Relaxed structures: P42/mnm CoGa3(001) on P63/mmc YCuO2(11-22)

2 cells of CoGa3(001) on 1 of YCuO2(11-22), with [100] along [1-100]; the film is strained by −1.1% and −3.6% in the plane and +2.9% along its normal. The learned potential PET-MAD placed the film on the substrate, for up to three pairs of terminations. DFT then relaxed up to 6 Å on each side of the interface, with the rest of the substrate held and the rest of the film rigid, and the same atoms of each slab alone.

The interface (16 Co, 22 Cu, 48 Ga, 44 O and 22 Y atoms), relaxed in r2SCAN+rVV10:
152
Lattice="6.0948 0 0 0 11.8803 0 0 0 46.08" pbc="T T F"
O 0.979 6.693 7.096
Cu 1.133 8.359 7.678
O 1.173 10.129 8.069
Y 5.937 5.588 8.327
Y 3.039 11.124 8.407
O 4.909 0.304 8.71
O 3.962 6.238 8.68
Cu 3.879 7.962 9.12
Cu 4.952 2.003 9.256
O 5.035 3.776 9.612
O 4.029 9.686 9.638
Y 6.091 10.678 9.843
Y 3.103 4.872 10.073
O 1.004 5.669 10.234
O 2.049 11.663 10.257
Cu 1.038 7.432 10.743
Cu 2.096 1.5 10.807
O 2.066 3.236 11.298
O 1.016 9.149 11.321
Y 0.016 4.115 11.602
Y 3.045 10.121 11.656
O 5.08 11.089 11.933
O 4.107 5.165 11.968
Cu 5.071 0.938 12.461
Cu 4.087 6.889 12.5
O 5.079 2.67 13.004
O 4.063 8.61 13.004
Y 3.047 3.648 13.307
Y 0 9.588 13.307
O 1.016 4.626 13.61
O 2.032 10.566 13.61
Cu 2.032 0.417 14.147
Cu 1.016 6.357 14.147
O 2.032 2.148 14.684
O 1.016 8.089 14.684
Y 0 3.127 14.987
Y 3.047 9.067 14.987
O 4.063 4.105 15.291
O 5.079 10.045 15.291
Cu 4.063 5.836 15.828
Cu 5.079 11.776 15.828
O 5.079 1.627 16.364
O 4.063 7.568 16.364
Y 3.047 2.606 16.668
Y 0 8.546 16.668
O 1.016 3.584 16.971
O 2.032 9.524 16.971
Cu 1.016 5.315 17.508
Cu 2.032 11.255 17.508
O 2.032 1.106 18.045
O 1.016 7.046 18.045
Y 0 2.085 18.348
Y 3.047 8.025 18.348
O 4.063 3.063 18.652
O 5.079 9.003 18.652
Cu 4.063 4.794 19.188
Cu 5.079 10.734 19.188
O 5.079 0.585 19.725
O 4.063 6.525 19.725
Y 3.047 1.563 20.029
Y 0 7.503 20.029
O 1.017 2.538 20.342
O 2.038 8.444 20.35
Cu 2.071 10.162 20.897
Cu 0.975 4.248 20.966
O 2.095 0.022 21.366
O 0.948 5.999 21.444
Y 0.034 0.961 21.655
Y 3.023 6.907 21.711
O 4.115 1.999 22.004
O 5.028 8.004 22
Cu 4.078 3.72 22.581
Cu 5.115 9.72 22.591
O 4.051 5.439 23.167
O 5.176 11.44 23.196
Y 3.117 0.457 23.36
O 1.146 1.56 23.52
Y 6.024 6.577 23.478
O 2.019 7.428 23.681
Cu 1.136 3.339 23.766
Cu 1.95 9.209 23.97
O 1.063 4.966 24.545
O 1.824 10.927 24.538
Y 0.104 0.415 25.05
Y 2.995 5.948 25.08
O 4.75 7.259 25.202
O 4.148 1.275 25.257
Ga 4.507 2.889 26.274
Ga 0.864 3.995 26.326
Ga 4.867 8.715 26.324
Ga 1.255 9.852 26.359
Cu 3.23 11.85 26.476
Ga 1.965 1.867 27.454
Ga 2.075 7.721 27.542
Ga 5.045 5.193 27.633
Co 3.019 3.925 27.694
Ga 5.19 10.936 27.683
Co 3.186 9.746 27.778
Co 1.236 11.643 27.934
Co 1.155 5.714 27.953
Ga 1.148 3.861 29.344
Ga 3.072 5.782 29.316
Ga 3.131 11.733 29.297
Ga 4.181 2.801 29.43
Ga 1.233 9.803 29.373
Ga 0.046 0.999 29.473
Ga 0.04 6.914 29.519
Ga 4.22 8.723 29.542
Ga 2.142 1.887 31.028
Ga 5.134 4.809 31.002
Ga 5.182 10.779 31.028
Co 4.228 0.949 31.064
Co 0.032 2.775 31.089
Co 4.226 6.876 31.089
Ga 2.138 7.802 31.066
Co 0.046 8.72 31.092
Ga 0.02 0.955 32.664
Ga 4.24 2.777 32.654
Ga 1.2 3.919 32.748
Ga 0.02 6.895 32.664
Ga 4.24 8.717 32.654
Ga 1.2 9.859 32.748
Ga 3.072 5.742 32.752
Ga 3.072 11.682 32.752
Co 3.086 3.921 34.325
Co 1.185 5.743 34.314
Co 3.086 9.861 34.325
Co 1.185 11.683 34.314
Ga 2.119 1.873 34.4
Ga 5.185 4.819 34.391
Ga 2.119 7.813 34.4
Ga 5.185 10.759 34.391
Ga 1.197 3.959 35.949
Ga 3.115 5.793 35.876
Ga 1.197 9.9 35.949
Ga 3.115 11.733 35.876
Ga 0.079 0.853 36.114
Ga 4.195 2.785 36.101
Ga 0.079 6.793 36.114
Ga 4.195 8.725 36.101
Co 0.015 2.744 37.478
Co 0.015 8.684 37.478
Co 4.177 0.905 37.644
Co 4.177 6.845 37.644
Ga 2.274 2.393 37.965
Ga 5.033 4.684 38.014
Ga 2.274 8.333 37.965
Ga 5.033 10.624 38.014
Ga 2.348 5.693 38.642
Ga 2.348 11.633 38.642
Ga 0.097 0.949 38.965
Ga 0.097 6.889 38.965

The strained slab of P42/mnm CoGa3(001) alone (16 Co and 48 Ga atoms), relaxed in r2SCAN+rVV10:
64
Lattice="6.0948 0 0 0 11.8803 0 0 0 25.6" pbc="T T F"
Ga 1.168 4.074 6.557
Ga 1.073 9.736 6.681
Ga 4.946 3.223 6.754
Ga 4.849 8.363 6.819
Ga 5.016 5.811 7.3
Ga 2.372 7.589 7.486
Ga 2.127 1.744 7.558
Ga 5.088 10.986 7.591
Co 3.098 3.852 7.904
Co 3.109 9.789 7.946
Co 1.221 5.73 8.127
Co 1.182 11.615 8.093
Ga 1.134 3.838 9.442
Ga 3.199 5.735 9.402
Ga 3.162 11.726 9.358
Ga 1.208 9.756 9.511
Ga 0.015 0.942 9.603
Ga 4.215 2.812 9.627
Ga 6.079 6.915 9.602
Ga 4.19 8.725 9.682
Ga 2.133 1.843 11.086
Ga 5.212 4.825 11.085
Ga 2.105 7.702 11.067
Ga 5.177 10.754 11.081
Co 4.224 0.93 11.209
Co 0.035 2.75 11.232
Co 4.229 6.858 11.26
Co 0.036 8.699 11.258
Ga 0.017 0.935 12.794
Ga 4.237 2.757 12.784
Ga 0.017 6.875 12.794
Ga 4.237 8.697 12.784
Ga 1.196 3.9 12.878
Ga 3.069 5.722 12.882
Ga 1.196 9.84 12.878
Ga 3.069 11.662 12.882
Co 1.182 5.723 14.444
Co 1.182 11.663 14.444
Ga 2.117 1.853 14.531
Co 3.083 3.901 14.456
Ga 5.182 4.799 14.522
Ga 2.117 7.793 14.531
Co 3.083 9.841 14.456
Ga 5.182 10.739 14.522
Ga 3.112 5.773 16.006
Ga 3.112 11.713 16.006
Ga 1.194 3.94 16.08
Ga 1.194 9.88 16.08
Ga 0.076 0.833 16.244
Ga 4.192 2.765 16.232
Ga 0.076 6.773 16.244
Ga 4.192 8.705 16.232
Co 0.012 2.724 17.608
Co 0.012 8.664 17.608
Co 4.174 0.885 17.775
Co 4.174 6.826 17.775
Ga 2.271 2.373 18.096
Ga 5.03 4.665 18.145
Ga 2.271 8.313 18.096
Ga 5.03 10.605 18.145
Ga 2.345 5.673 18.772
Ga 2.345 11.613 18.772
Ga 0.094 0.929 19.095
Ga 0.094 6.869 19.095

The interface (16 Co, 22 Cu, 48 Ga, 44 O and 22 Y atoms), relaxed in r2SCAN+rVV10:
152
Lattice="6.0948 0 0 0 11.8803 0 0 0 44.8" pbc="T T F"
O 0.979 6.693 6.768
Cu 1.133 8.359 7.351
O 1.173 10.129 7.742
Y 5.937 5.588 7.999
Y 3.039 11.124 8.08
O 4.909 0.304 8.383
O 3.962 6.238 8.353
Cu 3.879 7.962 8.793
Cu 4.952 2.003 8.929
O 5.035 3.776 9.285
O 4.029 9.686 9.31
Y 6.091 10.678 9.516
Y 3.103 4.872 9.746
O 1.004 5.669 9.906
O 2.049 11.663 9.93
Cu 1.038 7.432 10.415
Cu 2.096 1.5 10.48
O 2.066 3.236 10.97
O 1.016 9.149 10.993
Y 0.016 4.115 11.274
Y 3.045 10.121 11.329
O 4.107 5.165 11.64
O 5.08 11.089 11.606
Cu 5.071 0.938 12.133
Cu 4.087 6.889 12.172
O 5.079 2.67 12.676
O 4.063 8.61 12.676
Y 3.047 3.648 12.98
Y 0 9.588 12.98
O 1.016 4.626 13.283
O 2.032 10.566 13.283
Cu 2.032 0.417 13.82
Cu 1.016 6.357 13.82
O 2.032 2.148 14.357
O 1.016 8.089 14.357
Y 0 3.127 14.66
Y 3.047 9.067 14.66
O 4.063 4.105 14.963
O 5.079 10.045 14.963
Cu 4.063 5.836 15.5
Cu 5.079 11.776 15.5
O 5.079 1.627 16.037
O 4.063 7.568 16.037
Y 3.047 2.606 16.34
Y 0 8.546 16.34
O 1.016 3.584 16.644
O 2.032 9.524 16.644
Cu 1.016 5.315 17.181
Cu 2.032 11.255 17.181
O 2.032 1.106 17.718
O 1.016 7.046 17.718
Y 0 2.085 18.021
Y 3.047 8.025 18.021
O 4.063 3.063 18.324
O 5.079 9.003 18.324
Cu 4.063 4.794 18.861
Cu 5.079 10.734 18.861
O 5.079 0.585 19.398
O 4.063 6.525 19.398
Y 3.047 1.563 19.701
Y 0 7.503 19.701
O 1.03 2.571 19.994
O 2.015 8.492 20.013
Cu 0.97 4.292 20.534
Cu 2.056 10.229 20.541
O 2.085 0.071 21.083
O 0.931 6.002 21.114
Y 2.985 6.965 21.344
Y 0.071 1.055 21.381
O 4.132 2.009 21.642
O 4.992 7.978 21.663
Cu 4.06 3.723 22.127
Cu 5.069 9.659 22.337
O 3.963 5.413 22.706
O 5.216 11.412 22.739
Y 3.18 0.55 23.139
Y 5.934 6.526 23.094
O 1.113 1.576 23.387
O 1.941 7.327 23.365
Cu 2.067 9.085 23.898
O 2.069 10.852 24.15
Cu 0.836 3.188 24.263
O 0.674 5.044 24.617
Y 2.843 5.735 24.576
O 4.584 7.097 24.744
Y 0.182 11.84 24.654
O 4.425 1.143 24.841
Cu 4.498 9.02 24.935
Ga 5.615 5.08 26.287
Ga 2.032 8.318 26.407
Ga 2.042 2.15 26.502
Co 4.197 7.089 26.65
Ga 4.304 10.734 26.581
Co 4.13 1.223 26.671
Co 6.017 2.852 26.813
Co 5.96 9.064 26.883
Ga 0.098 7.039 28.02
Ga 4.115 3.103 28.148
Ga 6.045 0.98 28.154
Ga 2.945 5.987 28.228
Ga 1.078 4.112 28.349
Ga 1.212 10.216 28.256
Ga 4.115 8.773 28.364
Ga 3.05 0.154 28.453
Ga 5.067 5.142 29.828
Ga 1.942 8.075 29.826
Ga 5.132 10.912 29.828
Ga 2.009 2.128 29.901
Co 2.996 4.184 29.92
Co 1.088 5.985 29.921
Co 1.111 0.039 29.972
Co 2.997 10.084 30.001
Ga 3.029 0.068 31.499
Ga 1.078 4.167 31.499
Ga 3.016 6.05 31.45
Ga 1.079 10.065 31.502
Ga 6.046 1.184 31.644
Ga 4.141 3.034 31.624
Ga 6.054 7.117 31.643
Ga 4.139 8.969 31.675
Co 4.144 1.191 33.216
Ga 2.052 2.116 33.216
Co 6.044 3.017 33.219
Ga 5.1 5.075 33.217
Co 4.144 7.131 33.216
Ga 2.052 8.056 33.216
Co 6.044 8.957 33.219
Ga 5.1 11.015 33.217
Ga 6.002 1.139 34.796
Ga 4.196 3.072 34.803
Ga 6.002 7.079 34.796
Ga 4.196 9.012 34.803
Ga 3.065 0.011 34.941
Ga 1.028 4.197 34.942
Ga 3.065 5.952 34.941
Ga 1.028 10.137 34.942
Ga 2.047 2.104 36.261
Ga 2.047 8.044 36.261
Co 1.079 0.028 36.499
Co 3.018 4.18 36.502
Co 1.079 5.968 36.499
Co 3.018 10.12 36.502
Ga 5.09 5.084 36.854
Ga 5.09 11.024 36.854
Ga 0.097 1.568 37.988
Ga 4.005 2.633 37.98
Ga 1.145 3.992 38.033
Ga 0.097 7.508 37.988
Ga 4.005 8.573 37.98
Ga 1.145 9.932 38.033
Ga 2.94 0.222 38.05
Ga 2.94 6.162 38.05

The strained slab of P42/mnm CoGa3(001) alone (16 Co and 48 Ga atoms), relaxed in r2SCAN+rVV10:
64
Lattice="6.0948 0 0 0 11.8803 0 0 0 25.6" pbc="T T F"
Ga 5.118 5.123 6.938
Ga 5.119 11.062 6.938
Ga 2.067 2.146 6.978
Ga 2.068 8.088 6.979
Co 4.243 1.313 7.407
Co 5.99 2.99 7.409
Co 4.244 7.254 7.408
Co 5.99 8.929 7.409
Ga 0.038 1.135 8.784
Ga 4.095 3.172 8.775
Ga 0.038 7.075 8.785
Ga 4.096 9.111 8.778
Ga 3.014 0.085 8.876
Ga 1.127 4.217 8.874
Ga 3.015 6.026 8.877
Ga 1.126 10.157 8.875
Ga 2.072 2.15 10.434
Ga 2.071 8.091 10.435
Ga 5.119 5.116 10.478
Ga 5.117 11.059 10.479
Co 1.126 0.085 10.56
Co 3.013 4.218 10.557
Co 1.126 6.025 10.56
Co 3.013 10.158 10.558
Ga 3.032 0.132 12.095
Ga 1.106 4.168 12.091
Ga 3.033 6.072 12.094
Ga 1.105 10.108 12.09
Ga 6.079 1.232 12.251
Ga 4.158 3.074 12.251
Ga 6.079 7.172 12.251
Ga 4.159 9.014 12.25
Co 4.167 1.239 13.82
Ga 2.075 2.163 13.82
Co 6.067 3.065 13.823
Ga 5.123 5.123 13.821
Co 4.167 7.179 13.82
Ga 2.075 8.104 13.82
Co 6.067 9.005 13.823
Ga 5.123 11.063 13.821
Ga 6.025 1.186 15.401
Ga 4.219 3.12 15.407
Ga 6.025 7.126 15.401
Ga 4.219 9.06 15.407
Ga 3.088 0.059 15.546
Ga 1.05 4.245 15.547
Ga 3.088 5.999 15.546
Ga 1.05 10.185 15.547
Ga 2.069 2.152 16.866
Ga 2.069 8.092 16.866
Co 1.101 0.075 17.104
Co 3.041 4.228 17.107
Co 1.101 6.015 17.104
Co 3.041 10.168 17.107
Ga 5.113 5.132 17.458
Ga 5.113 11.072 17.458
Ga 0.12 1.616 18.592
Ga 4.028 2.681 18.585
Ga 1.168 4.04 18.638
Ga 0.12 7.556 18.592
Ga 4.028 8.621 18.585
Ga 1.168 9.98 18.638
Ga 2.962 0.27 18.655
Ga 2.962 6.21 18.655

The interface (16 Co, 22 Cu, 48 Ga, 44 O and 22 Y atoms), relaxed in r2SCAN+rVV10:
152
Lattice="6.0948 0 0 0 11.8803 0 0 0 44.8" pbc="T T F"
O 0.979 6.693 6.544
Cu 1.133 8.359 7.126
O 1.173 10.129 7.517
Y 5.937 5.588 7.775
Y 3.039 11.124 7.856
O 3.962 6.238 8.129
O 4.909 0.304 8.159
Cu 3.879 7.962 8.568
Cu 4.952 2.003 8.705
O 5.035 3.776 9.06
O 4.029 9.686 9.086
Y 6.091 10.678 9.292
Y 3.103 4.872 9.522
O 1.004 5.669 9.682
O 2.049 11.663 9.706
Cu 1.038 7.432 10.191
Cu 2.096 1.5 10.256
O 2.066 3.236 10.746
O 1.016 9.149 10.769
Y 0.016 4.115 11.05
Y 3.045 10.121 11.104
O 4.107 5.165 11.416
O 5.08 11.089 11.382
Cu 5.071 0.938 11.909
Cu 4.087 6.889 11.948
O 5.079 2.67 12.452
O 4.063 8.61 12.452
Y 3.047 3.648 12.755
Y 0 9.588 12.755
O 1.016 4.626 13.059
O 2.032 10.566 13.059
Cu 2.032 0.417 13.595
Cu 1.016 6.357 13.595
O 2.032 2.148 14.132
O 1.016 8.089 14.132
Y 0 3.127 14.436
Y 3.047 9.067 14.436
O 4.063 4.105 14.739
O 5.079 10.045 14.739
Cu 4.063 5.836 15.276
Cu 5.079 11.776 15.276
O 5.079 1.627 15.813
O 4.063 7.568 15.813
Y 3.047 2.606 16.116
Y 0 8.546 16.116
O 1.016 3.584 16.42
O 2.032 9.524 16.42
Cu 1.016 5.315 16.956
Cu 2.032 11.255 16.956
O 2.032 1.106 17.493
O 1.016 7.046 17.493
Y 0 2.085 17.797
Y 3.047 8.025 17.797
O 4.063 3.063 18.1
O 5.079 9.003 18.1
Cu 4.063 4.794 18.637
Cu 5.079 10.734 18.637
O 5.079 0.585 19.174
O 4.063 6.525 19.174
Y 3.047 1.563 19.477
Y 0 7.503 19.477
O 1.017 2.548 19.76
O 2.031 8.465 19.792
Cu 0.984 4.272 20.246
Cu 2.013 10.21 20.288
O 2.007 0.06 20.832
O 0.942 5.965 20.826
Y 3.018 6.897 21.095
Y 6.089 1.107 21.193
O 4.004 1.978 21.515
O 5.027 7.899 21.472
Cu 3.973 3.697 22.021
Cu 5.01 9.64 21.971
O 5.051 11.411 22.37
O 3.987 5.408 22.602
Y 2.977 0.316 22.857
Y 6.015 6.365 22.858
O 1.948 7.256 22.998
O 0.982 1.439 23.233
O 1.641 10.674 23.594
Cu 1.91 8.925 23.704
Y 6.094 11.65 24.35
Y 2.94 6.02 24.429
O 0.878 5.154 24.508
O 4.926 7.379 24.597
Cu 4.219 9.2 24.684
Cu 1.117 2.522 24.829
O 3.992 11.142 24.843
Ga 3.111 2.961 26.05
Ga 0.443 4.466 26.209
Ga 2.312 8.487 26.244
Ga 5.449 1.868 26.417
Ga 5.696 7.424 26.387
Ga 3.603 11.624 26.623
Ga 3.758 5.261 27.058
Ga 1.281 10.393 27.288
Ga 1.545 1.136 27.67
Ga 4.809 9.554 27.719
Ga 1.754 6.562 27.918
Co 5.616 11.725 28.011
Co 3.745 1.643 28.131
Co 5.791 5.682 28.115
Co 3.879 7.488 28.085
Ga 4.973 3.544 28.416
Ga 2.556 8.817 29.549
Ga 5.776 7.596 29.61
Ga 3.7 11.624 29.574
Ga 5.75 1.462 29.732
Ga 2.6 2.76 29.789
Ga 3.868 5.775 29.756
Ga 0.677 10.638 29.844
Ga 0.771 4.703 29.92
Ga 1.768 6.721 31.35
Ga 4.717 9.574 31.278
Ga 1.768 0.723 31.375
Co 0.746 2.752 31.374
Ga 4.729 3.635 31.372
Co 2.656 4.614 31.389
Co 0.743 8.733 31.362
Co 2.66 10.529 31.369
Ga 2.645 2.776 32.963
Ga 0.772 4.594 32.969
Ga 2.645 8.716 32.963
Ga 0.772 10.534 32.969
Ga 5.687 1.625 33.05
Ga 3.812 5.739 33.062
Ga 5.687 7.565 33.05
Ga 3.812 11.679 33.062
Co 3.812 1.616 34.628
Co 5.694 5.752 34.628
Co 3.812 7.556 34.628
Co 5.694 11.692 34.628
Ga 1.7 0.723 34.69
Ga 4.748 3.686 34.704
Ga 1.7 6.663 34.69
Ga 4.748 9.626 34.704
Ga 5.696 1.63 36.277
Ga 3.798 5.736 36.271
Ga 5.696 7.571 36.277
Ga 3.798 11.676 36.271
Ga 2.722 2.679 36.401
Ga 0.698 4.689 36.391
Ga 2.722 8.619 36.401
Ga 0.698 10.629 36.391
Co 0.818 2.839 37.788
Co 2.592 4.532 37.792
Co 0.818 8.779 37.788
Co 2.592 10.472 37.792
Ga 1.709 0.719 38.24
Ga 4.754 3.693 38.195
Ga 1.709 6.659 38.24
Ga 4.754 9.633 38.195

The strained slab of P42/mnm CoGa3(001) alone (16 Co and 48 Ga atoms), relaxed in r2SCAN+rVV10:
64
Lattice="6.0948 0 0 0 11.8803 0 0 0 25.6" pbc="T T F"
Ga 3.014 9.219 6.847
Ga 5.244 7.698 6.858
Ga 4.204 11.462 6.896
Ga 5.946 1.424 7.135
Ga 3.493 5.869 7.111
Ga 0.618 9.765 7.209
Ga 1.204 4.779 7.366
Ga 2.116 2.555 7.477
Ga 4.727 3.627 8.178
Ga 1.974 0.092 8.333
Ga 1.391 7.196 8.352
Co 3.905 1.498 8.548
Co 5.529 5.762 8.511
Co 3.624 7.593 8.82
Co 5.855 11.505 8.756
Ga 4.645 9.597 8.885
Ga 5.882 1.656 10.01
Ga 3.594 5.596 10.043
Ga 2.635 2.69 10.241
Ga 0.709 4.549 10.201
Ga 5.587 7.457 10.249
Ga 3.874 11.724 10.291
Ga 2.561 8.621 10.501
Ga 0.738 10.526 10.524
Ga 4.721 3.626 11.822
Ga 1.698 0.703 11.901
Co 0.715 2.733 11.896
Co 2.629 4.524 11.888
Ga 1.62 6.543 11.883
Ga 4.711 9.56 11.916
Co 0.694 8.619 11.971
Co 2.641 10.513 11.959
Ga 2.606 2.716 13.52
Ga 0.733 4.534 13.526
Ga 2.606 8.656 13.52
Ga 0.733 10.475 13.526
Ga 5.647 1.565 13.608
Ga 3.773 5.679 13.619
Ga 5.647 7.505 13.608
Ga 3.773 11.62 13.619
Ga 1.661 0.663 15.247
Co 3.773 1.556 15.185
Co 5.654 5.692 15.185
Ga 1.661 6.603 15.247
Co 3.773 7.496 15.185
Co 5.654 11.632 15.185
Ga 4.709 3.626 15.261
Ga 4.709 9.566 15.261
Ga 5.656 1.571 16.835
Ga 3.759 5.676 16.829
Ga 5.656 7.511 16.835
Ga 3.759 11.617 16.829
Ga 0.659 4.629 16.948
Ga 0.659 10.569 16.948
Ga 2.683 2.619 16.958
Ga 2.683 8.56 16.958
Co 0.778 2.779 18.345
Co 2.552 4.473 18.35
Co 0.778 8.719 18.345
Co 2.552 10.413 18.35
Ga 1.669 0.659 18.797
Ga 4.714 3.633 18.752
Ga 1.669 6.599 18.797
Ga 4.714 9.573 18.752
